Relaxed surfaces of K3VO4 (Pnma)

Miller indices refer to the conventional cell with roughly a = 11.3 Å, b = 8.2 Å, c = 6.1 Å. A slab's termination, or an adsorbate's site, needn't be the most stable one. Unless it was free, the lattice is the bulk crystal's, which may come from another functional.

A (011) slab (36 K, 48 O and 12 V atoms), relaxed in r2SCAN+rVV10:
96
Lattice="10.2372 0 0 0 11.3017 0 0 0 29.2047" pbc="T T F"
K 1.095 2.225 8.132
K 6.214 3.426 8.132
K 4.672 6.508 8.245
K 9.791 10.445 8.245
O 7.024 0.899 8.329
O 1.905 4.751 8.329
O 7.394 5.652 8.606
O 2.276 11.3 8.606
O 8.317 8.367 8.665
O 3.198 8.586 8.665
K 0.786 7.131 8.982
K 5.905 9.822 8.982
V 7.719 7.032 9.559
V 2.6 9.921 9.559
O 9.416 1.321 9.736
O 4.298 4.329 9.736
V 7.703 1.171 9.862
V 2.584 4.48 9.862
O 6.245 7.497 10.322
O 1.127 9.456 10.322
K 4.269 1.608 10.528
O 7.051 2.615 10.515
O 1.932 3.036 10.515
K 9.388 4.043 10.528
O 8.867 6.651 10.778
O 3.748 10.301 10.778
O 2.142 5.774 10.888
O 7.261 11.178 10.888
K 3.907 7.585 11.361
K 9.025 9.367 11.361
K 1.111 0.79 11.51
K 6.229 4.861 11.51
K 0.418 6.381 12.714
K 5.537 10.571 12.714
O 3.353 1.238 13.049
O 8.472 4.413 13.049
K 7.759 1.598 13.157
K 2.641 4.053 13.157
K 7.327 7.245 13.544
K 2.209 9.708 13.544
O 9.961 0.011 13.65
O 4.843 5.64 13.65
O 4.666 8.424 13.812
O 9.785 8.529 13.812
O 2.444 6.88 14.428
O 7.562 10.073 14.428
V 4.147 6.952 14.526
V 9.266 10.001 14.526
V 3.865 1.301 14.679
V 8.984 4.35 14.679
O 5.569 1.229 14.776
O 0.45 4.422 14.776
O 3.346 2.773 15.393
O 8.465 2.878 15.393
O 8.288 5.661 15.555
O 3.17 11.291 15.555
K 0.685 1.594 15.661
K 5.804 4.057 15.661
K 0.253 7.249 16.048
K 5.372 9.704 16.048
O 4.659 6.888 16.156
O 9.778 10.064 16.156
K 7.594 0.73 16.49
K 2.475 4.921 16.49
K 6.902 6.441 17.695
K 1.783 10.512 17.695
K 4.106 1.934 17.844
K 9.224 3.717 17.844
O 5.87 0.123 18.317
O 0.752 5.528 18.317
O 9.383 1.001 18.427
O 4.264 4.65 18.427
K 3.743 7.259 18.676
O 0.962 8.266 18.69
O 6.08 8.686 18.69
K 8.862 9.694 18.676
O 1.767 1.846 18.882
O 6.886 3.805 18.882
V 0.31 6.822 19.342
V 5.428 10.131 19.342
O 8.833 6.972 19.468
O 3.715 9.98 19.468
V 0.293 1.381 19.645
V 5.412 4.27 19.645
K 7.226 1.48 20.223
K 2.107 4.171 20.223
O 9.933 2.716 20.54
O 4.814 2.935 20.54
O 0.618 0.002 20.599
O 5.737 5.649 20.599
O 0.988 6.55 20.876
O 6.107 10.402 20.876
K 3.34 0.857 20.96
K 8.459 4.794 20.96
K 6.917 7.875 21.073
K 1.798 9.077 21.073

A (210) slab (36 K, 48 O and 12 V atoms), relaxed in r2SCAN+rVV10 with the first 32 atoms held:
96
Lattice="6.1309 0 0 0 19.9143 0 0 0 28.4037" pbc="T T F"
K 3.921 8.687 12.433
K 5.276 18.644 12.433
K 1.804 0.898 12.774
K 1.262 10.855 12.774
O 0.306 8.353 12.918
O 2.759 18.31 12.918
O 3.398 3.192 13.183
K 4.869 5.567 13.223
O 5.798 13.149 13.183
K 4.327 15.524 13.223
O 2.296 6.41 13.267
O 0.77 16.367 13.267
O 5.361 1.239 13.546
O 3.835 11.197 13.546
V 1.317 7.562 14.065
V 1.749 17.519 14.065
V 4.382 2.395 14.339
V 4.814 12.352 14.339
O 2.296 8.718 14.858
O 0.77 18.675 14.858
O 5.361 3.547 15.136
O 3.835 13.504 15.136
K 1.804 4.39 15.181
O 0.333 6.765 15.221
K 1.262 14.348 15.181
O 2.733 16.722 15.221
O 3.372 1.605 15.485
O 5.825 11.562 15.485
K 4.869 9.059 15.63
K 4.327 19.016 15.63
K 0.855 1.27 15.971
K 2.21 11.227 15.971
K 4.016 2.002 7.709
K 5.18 11.959 7.709
O 0.393 1.532 8.146
O 2.672 11.489 8.146
K 1.177 4.106 8.452
O 5.718 6.325 8.524
K 1.888 14.063 8.452
O 3.479 16.282 8.524
K 4.281 8.607 8.603
K 4.916 18.564 8.603
O 3.808 4.258 8.911
O 0.364 9.947 8.875
O 5.388 14.215 8.911
O 2.701 19.904 8.875
V 1.347 0.887 9.429
V 1.718 10.844 9.429
V 4.719 5.523 9.641
V 4.477 15.48 9.641
O 1.932 2.191 10.356
O 3.685 6.675 10.385
K 1.141 7.64 10.433
O 2.707 9.868 10.444
O 1.133 12.148 10.356
O 5.511 16.632 10.385
K 1.925 17.597 10.433
O 0.358 19.825 10.444
O 5.746 4.814 10.834
O 3.45 14.771 10.834
K 4.773 2.284 10.961
K 4.423 12.242 10.961
K 2.142 4.563 11.432
K 0.924 14.52 11.432
K 5.207 5.394 16.972
K 3.989 15.351 16.972
K 1.708 7.673 17.443
K 1.358 17.63 17.443
O 2.68 5.143 17.57
O 0.385 15.101 17.57
O 5.772 0.089 17.959
K 4.206 2.317 17.971
O 0.62 3.282 18.018
O 4.998 7.767 18.047
O 3.424 10.046 17.959
K 4.99 12.274 17.971
O 2.446 13.239 18.018
O 4.199 17.724 18.047
V 1.654 4.434 18.763
V 1.412 14.391 18.763
V 4.413 9.07 18.974
V 4.784 19.027 18.974
O 3.43 0.01 19.529
O 0.743 5.699 19.493
O 5.767 9.968 19.529
O 2.323 15.656 19.493
K 1.215 1.35 19.8
K 1.85 11.307 19.8
O 2.652 3.632 19.88
O 0.413 13.589 19.88
K 4.243 5.851 19.952
K 4.953 15.808 19.952
O 3.459 8.425 20.258
O 5.738 18.382 20.258
K 0.951 7.955 20.694
K 2.115 17.913 20.694

A (010) slab (24 K, 32 O and 8 V atoms), relaxed in r2SCAN+rVV10:
64
Lattice="6.1309 0 0 0 11.3017 0 0 0 31.8142" pbc="T T F"
K 5.041 3.944 7.977
K 4.155 9.595 7.977
O 5.237 0.963 8.323
O 3.959 6.614 8.323
V 4.309 1.213 9.724
O 3.467 2.715 9.661
V 4.888 6.863 9.724
O 5.729 8.366 9.661
K 2.281 5.016 9.898
O 5.941 5.507 9.899
K 0.785 10.667 9.898
O 3.256 11.158 9.899
O 5.347 1.264 11.093
O 3.85 6.915 11.093
K 1.822 1.734 11.847
K 4.908 3.919 11.756
K 1.243 7.385 11.847
K 4.288 9.57 11.756
O 2.379 4.385 12.521
O 0.687 10.036 12.521
O 2.73 0.157 13.823
K 5.255 0.751 13.806
O 0.342 3.009 13.848
O 0.335 5.808 13.823
K 3.942 6.402 13.806
O 2.723 8.66 13.848
V 1.333 4.41 13.878
V 1.732 10.061 13.878
O 2.246 4.421 15.321
O 0.819 10.072 15.321
K 1.779 1.669 15.84
K 1.287 7.32 15.84
K 4.844 3.981 15.974
K 4.352 9.632 15.974
O 5.312 1.229 16.494
O 3.885 6.88 16.494
V 4.398 1.241 17.936
V 4.798 6.892 17.936
O 3.408 2.641 17.966
K 2.189 4.9 18.008
O 5.796 5.494 17.992
O 5.789 8.292 17.966
K 0.876 10.55 18.008
O 3.401 11.144 17.992
O 5.444 1.266 19.293
O 3.752 6.917 19.293
K 4.888 3.917 19.967
K 4.309 9.567 19.967
K 1.843 1.732 20.059
K 1.223 7.383 20.059
O 2.281 4.386 20.721
O 0.784 10.037 20.721
O 2.875 0.144 21.915
K 5.346 0.634 21.916
O 0.19 5.795 21.915
K 3.85 6.285 21.916
V 1.243 4.438 22.091
V 1.822 10.089 22.091
O 0.402 2.936 22.154
O 2.664 8.587 22.154
O 2.172 4.687 23.491
O 0.894 10.338 23.491
K 1.976 1.707 23.837
K 1.09 7.358 23.837

A (310) slab (36 K, 48 O and 12 V atoms), relaxed in r2SCAN+rVV10 with the first 36 atoms held:
96
Lattice="6.1309 0 0 0 27.0673 0 0 0 27.2408" pbc="T T F"
O 0.306 8.008 11.776
O 3.835 10.917 11.905
O 0.77 18.51 11.913
O 3.372 21.419 12.042
O 2.296 6.154 12.454
V 4.814 12.192 12.488
K 4.869 5.316 12.555
O 2.733 16.649 12.606
K 4.327 18.979 12.614
K 0.855 21.173 12.578
K 1.804 0.639 12.915
O 3.398 2.969 12.923
V 1.317 7.426 13.041
K 1.262 14.302 12.974
K 5.276 25.512 12.952
O 3.835 13.464 13.075
O 2.759 25.266 13.488
O 5.361 1.108 13.617
O 2.296 8.701 13.624
O 5.825 11.61 13.753
V 4.382 2.383 14.2
O 0.77 23.412 14.165
O 0.333 6.84 14.317
K 4.869 9.17 14.326
K 2.21 11.364 14.289
K 4.327 22.574 14.267
K 1.262 17.898 14.626
O 5.798 20.228 14.635
K 1.804 4.493 14.686
K 3.921 15.703 14.663
O 5.361 3.655 14.787
V 1.749 24.685 14.753
O 0.306 15.457 15.199
O 3.835 18.367 15.328
O 0.77 25.959 15.336
O 3.372 1.801 15.465
K 3.869 1.015 7.825
O 5.762 5.327 7.871
K 1.095 3.114 8.051
O 0.223 0.584 8.351
O 3.703 3.495 8.576
V 4.707 4.807 9.076
O 2.508 26.068 9.055
K 4.812 24.832 9.194
O 3.419 22.545 9.519
V 1.286 0.059 9.605
K 1.169 6.618 9.587
K 5.305 18.154 9.606
O 3.764 6.088 9.738
K 1.891 20.332 9.719
O 2.8 17.87 10.089
O 2.062 1.437 10.257
O 5.757 4.212 10.339
O 5.399 20.653 10.257
O 0.698 16.051 10.731
V 4.411 21.966 10.768
O 0.351 26.384 10.843
K 4.821 1.748 10.883
K 2.171 3.947 10.949
K 4.413 15.024 10.938
K 3.944 8.299 11.195
K 1.841 24.125 11.195
O 5.836 12.782 11.268
V 1.757 17.246 11.317
O 5.389 23.255 11.34
K 1.216 10.587 11.424
K 4.281 26.29 15.817
O 2.323 13.621 15.901
V 4.823 19.63 15.923
K 0.878 1.51 16.046
K 4.907 12.751 16.046
O 2.77 24.094 15.973
K 5.236 5.862 16.292
K 1.348 21.853 16.303
K 1.756 8.061 16.358
O 3.416 10.492 16.398
V 1.346 14.91 16.472
O 3.763 20.826 16.51
O 2.691 5.597 16.902
O 5.128 8.372 16.984
O 2.334 16.223 16.984
O 5.865 19.007 17.152
O 0.699 3.721 17.503
K 4.957 16.545 17.522
V 4.351 9.75 17.636
K 2.24 18.722 17.634
K 4.234 3.191 17.654
O 0.354 14.331 17.722
K 1.747 12.044 18.047
V 1.642 5.002 18.165
O 5.574 10.809 18.186
O 0.638 6.313 18.665
O 3.289 9.225 18.889
K 4.161 6.695 19.19
O 2.697 4.482 19.37
K 0.803 8.794 19.416
